Relaxed structures from a DFT study of the bcc Mo(001) / Al-terminated θ-CuAl2(001) junction

They can include metastable forms and reference structures, such as a clean host or a free molecule. Learned potentials proposed many of the starting structures, and made any amorphous part.

The stack (Al20Cu8Mo28), relaxed in r2SCAN under constraints:
56
Lattice="6.1515 0 0 0 6.1515 0 0 0 34" pbc="T T F"
Mo 1.538 1.538 6.5
Mo 4.614 1.538 6.5
Mo 1.538 4.614 6.5
Mo 4.614 4.614 6.5
Mo 0 0 8.102
Mo 3.076 0 8.102
Mo 0 3.076 8.102
Mo 3.076 3.076 8.102
Mo 1.538 1.538 9.704
Mo 4.614 1.538 9.704
Mo 1.538 4.614 9.704
Mo 4.614 4.614 9.704
Mo 0 0.001 11.332
Mo 3.076 0 11.332
Mo 0 3.077 11.331
Mo 3.075 3.076 11.332
Mo 1.538 1.539 12.899
Mo 4.614 1.539 12.908
Mo 1.538 4.615 12.908
Mo 4.614 4.615 12.899
Mo 3.074 0.003 14.515
Mo 6.149 0 14.516
Mo 0.002 3.076 14.516
Mo 3.078 3.079 14.516
Mo 1.538 1.54 15.989
Mo 4.613 4.616 15.99
Mo 4.613 1.541 16.094
Mo 1.537 4.616 16.095
Al 3.077 0.002 17.666
Al 6.151 0.005 17.667
Al 0 3.08 17.666
Al 3.074 3.077 17.667
Cu 4.613 1.545 19.047
Cu 1.536 4.62 19.048
Al 2.515 0.57 20.348
Al 3.632 3.644 20.346
Al 5.592 5.603 20.348
Al 0.557 2.526 20.351
Cu 4.611 1.549 21.458
Cu 1.536 4.625 21.459
Al 0.558 0.573 22.645
Al 2.513 2.53 22.646
Al 5.588 3.648 22.647
Al 3.634 5.606 22.648
Cu 4.611 1.554 23.83
Cu 1.535 4.63 23.83
Al 2.507 0.581 25.013
Al 0.562 2.527 25.013
Al 3.638 3.657 25.013
Al 5.583 5.602 25.013
Cu 4.611 1.554 26.196
Cu 1.535 4.63 26.196
Al 0.562 0.581 27.379
Al 2.507 2.527 27.379
Al 5.583 3.657 27.379
Al 3.638 5.602 27.379

One of the parted halves (Mo28), relaxed in r2SCAN with the first 12 atoms held:
28
Lattice="6.1515 0 0 0 6.1515 0 0 0 34" pbc="T T F"
Mo 1.538 1.538 6.5
Mo 4.614 1.538 6.5
Mo 1.538 4.614 6.5
Mo 4.614 4.614 6.5
Mo 0 0 8.102
Mo 3.076 0 8.102
Mo 0 3.076 8.102
Mo 3.076 3.076 8.102
Mo 1.538 1.538 9.704
Mo 4.614 1.538 9.704
Mo 1.538 4.614 9.704
Mo 4.614 4.614 9.704
Mo 0 0 11.308
Mo 3.076 0 11.308
Mo 0 3.076 11.308
Mo 3.075 3.075 11.308
Mo 1.536 1.536 12.91
Mo 4.615 1.539 12.91
Mo 1.539 4.615 12.91
Mo 4.612 4.612 12.91
Mo 3.087 0.01 14.516
Mo 0.011 3.086 14.515
Mo 3.065 3.065 14.516
Mo 6.141 6.141 14.515
Mo 1.38 1.379 16.014
Mo 4.772 1.696 16.015
Mo 4.456 4.456 16.014
Mo 1.695 4.771 16.014

One of the parted halves (Al20Cu8), relaxed in r2SCAN with the first 12 atoms held:
28
Lattice="6.1515 0 0 0 6.1515 0 0 0 34" pbc="T T F"
Cu 4.611 1.554 23.83
Cu 1.535 4.63 23.83
Al 2.507 0.581 25.013
Al 0.562 2.527 25.013
Al 3.638 3.657 25.013
Al 5.583 5.602 25.013
Cu 4.611 1.554 26.196
Cu 1.535 4.63 26.196
Al 0.562 0.581 27.379
Al 2.507 2.527 27.379
Al 5.583 3.657 27.379
Al 3.638 5.602 27.379
Al 0.61 0.632 18.102
Al 2.461 2.477 18.098
Al 5.541 3.702 18.101
Al 3.681 5.543 18.104
Cu 4.608 1.55 19.012
Cu 1.533 4.628 19.015
Al 2.502 0.59 20.296
Al 0.566 2.515 20.298
Al 3.647 3.662 20.298
Al 5.575 5.591 20.294
Cu 4.61 1.552 21.452
Cu 1.536 4.628 21.452
Al 0.554 0.572 22.656
Al 2.513 2.531 22.658
Al 5.59 3.649 22.656
Al 3.632 5.609 22.657
